Relaxed structures from a DFT study of a free-standing (100) film of 6 cation layers cut from rutile (P42/mnm) TiO2; 2×2 cell, with 1 H2O taken up on each face per 54 Å² cell

They can include metastable forms, forms that only their symmetry keeps from distorting, and reference structures, such as a clean host or a free molecule. Many lattices were held, and may come from another functional. Learned potentials proposed many of the starting structures, and made any amorphous part.

A film (4 H, 50 O and 24 Ti atoms), relaxed in r2SCAN+rVV10:
78
Lattice="5.9013 0 0 0 9.1678 0 0 0 28.4" pbc="T T F"
O 0 6.255 6.986
H 0.763 6.866 7.038
H 5.139 6.868 7.04
O 1.498 3.956 7.521
O 4.404 3.956 7.521
O 1.465 8.563 7.539
O 4.438 8.565 7.54
Ti 0 4.592 8.337
Ti 2.951 4.493 8.514
Ti 0.003 9.148 8.549
Ti 2.95 9.111 8.512
O 1.481 1.139 9.265
O 4.421 1.139 9.262
O 1.518 5.702 9.283
O 4.384 5.703 9.283
O 2.952 3.332 9.895
O 5.901 3.358 9.858
O 0.001 7.91 9.873
O 2.951 7.924 9.88
Ti 1.453 2.332 10.734
Ti 4.452 2.326 10.723
Ti 1.478 6.836 10.726
Ti 4.425 6.838 10.724
O 0 1.475 11.609
O 2.951 1.476 11.612
O 0 6.048 11.613
O 2.951 6.06 11.634
O 1.477 3.778 12.173
O 4.424 3.776 12.174
O 1.473 8.354 12.157
O 4.429 8.353 12.158
Ti 2.953 0.02 13.017
Ti 2.956 4.595 13.08
Ti 5.892 4.605 13.094
Ti 0.001 9.159 13.059
O 1.474 1.003 13.925
O 4.427 1.005 13.923
O 1.472 5.591 13.939
O 4.429 5.588 13.943
O 0.003 3.289 14.464
O 2.947 3.29 14.466
O 0.001 7.889 14.463
O 2.95 7.888 14.46
Ti 1.477 2.284 15.311
Ti 4.426 2.278 15.319
Ti 1.482 6.892 15.332
Ti 4.419 6.927 15.373
O 2.952 1.476 16.227
O 5.9 1.476 16.228
O 0.003 6.073 16.233
O 2.948 6.07 16.232
O 1.475 3.757 16.775
O 4.426 3.769 16.755
O 1.475 8.351 16.796
O 4.425 8.352 16.793
Ti 5.9 4.557 17.649
Ti 0.018 0.025 17.68
Ti 2.918 0.038 17.694
Ti 2.953 4.55 17.656
O 4.426 1.04 18.504
O 1.476 1.065 18.543
O 1.477 5.624 18.516
O 4.425 5.637 18.51
O 2.991 3.419 19.103
O 5.862 3.42 19.102
O 2.956 8.013 19.146
O 5.897 8.013 19.146
Ti 4.429 2.219 19.875
Ti 1.475 6.846 19.851
Ti 4.426 6.808 19.888
Ti 1.476 2.317 20.058
O 2.976 1.684 20.872
O 5.879 1.68 20.871
O 0.011 6.258 20.858
O 2.94 6.259 20.858
O 1.475 3.968 21.414
H 0.713 4.581 21.36
H 2.239 4.579 21.363

A film (4 H, 50 O and 24 Ti atoms), relaxed in r2SCAN+rVV10:
78
Lattice="5.9013 0 0 0 9.1678 0 0 0 28.5" pbc="T T F"
H 0.704 6.799 6.98
O 5.803 6.262 7.085
H 4.694 7.626 7.205
O 1.483 3.938 7.595
O 4.368 3.943 7.597
O 4.467 8.525 7.559
O 1.49 8.565 7.644
Ti 5.873 4.788 8.205
Ti 2.92 4.445 8.589
Ti 2.918 9.124 8.667
Ti 0.073 9.161 8.71
O 4.44 1.104 9.268
O 1.505 1.081 9.393
O 1.509 5.687 9.365
O 4.371 5.66 9.399
O 0.02 3.308 9.98
O 2.945 3.277 9.982
O 0.002 7.887 9.972
O 2.959 7.902 9.974
Ti 4.542 2.399 10.735
Ti 1.478 6.778 10.824
Ti 4.428 6.782 10.818
Ti 1.481 2.348 10.938
O 2.954 1.423 11.713
O 5.893 1.428 11.69
O 0.006 6.005 11.709
O 2.948 6.02 11.729
O 1.484 3.736 12.284
O 4.427 3.743 12.269
O 1.473 8.313 12.253
O 4.431 8.307 12.261
Ti 2.963 0.031 13.059
Ti 0.004 9.125 13.138
Ti 2.987 4.563 13.193
Ti 5.894 4.602 13.238
O 1.472 0.975 14.021
O 4.43 0.973 14.021
O 1.475 5.56 14.036
O 4.433 5.555 14.038
O 0.005 3.259 14.565
O 2.951 3.259 14.567
O 0.002 7.863 14.564
O 2.949 7.858 14.567
Ti 1.481 2.243 15.404
Ti 4.429 2.234 15.419
Ti 1.509 6.893 15.418
Ti 4.43 6.941 15.501
O 0.002 1.444 16.328
O 2.954 1.442 16.327
O 0.002 6.048 16.33
O 2.953 6.044 16.33
O 1.478 3.729 16.87
O 4.428 3.74 16.851
O 1.477 8.326 16.907
O 4.428 8.327 16.901
Ti 0.002 4.542 17.728
Ti 2.955 4.528 17.742
Ti 0.022 0.003 17.793
Ti 2.91 0.025 17.815
O 1.479 1.044 18.646
O 4.428 1.021 18.607
O 1.479 5.605 18.61
O 4.426 5.616 18.606
O 2.991 3.402 19.198
O 5.866 3.404 19.197
O 2.959 7.992 19.255
O 5.897 7.992 19.254
Ti 1.476 6.815 19.949
Ti 4.433 2.212 19.971
Ti 4.427 6.778 19.988
Ti 1.477 2.315 20.166
O 2.979 1.68 20.973
O 5.881 1.671 20.973
O 0.013 6.226 20.956
O 2.941 6.227 20.957
O 1.476 3.955 21.52
H 0.714 4.569 21.463
H 2.24 4.566 21.47
